Relaxed crystal structures

AuO (C2/m), relaxed in r2SCAN+rVV10:
{"group": "C2/m", "cell": {"a": 6.321, "b": 3.06, "c": 6.227, "beta": 98.06}, "sites": [["Au", "2a", 0, 0, 0], ["Au", "2d", 0, 0.5, 0.5], ["O", "4i", 0.0925, 0, 0.7029]]}
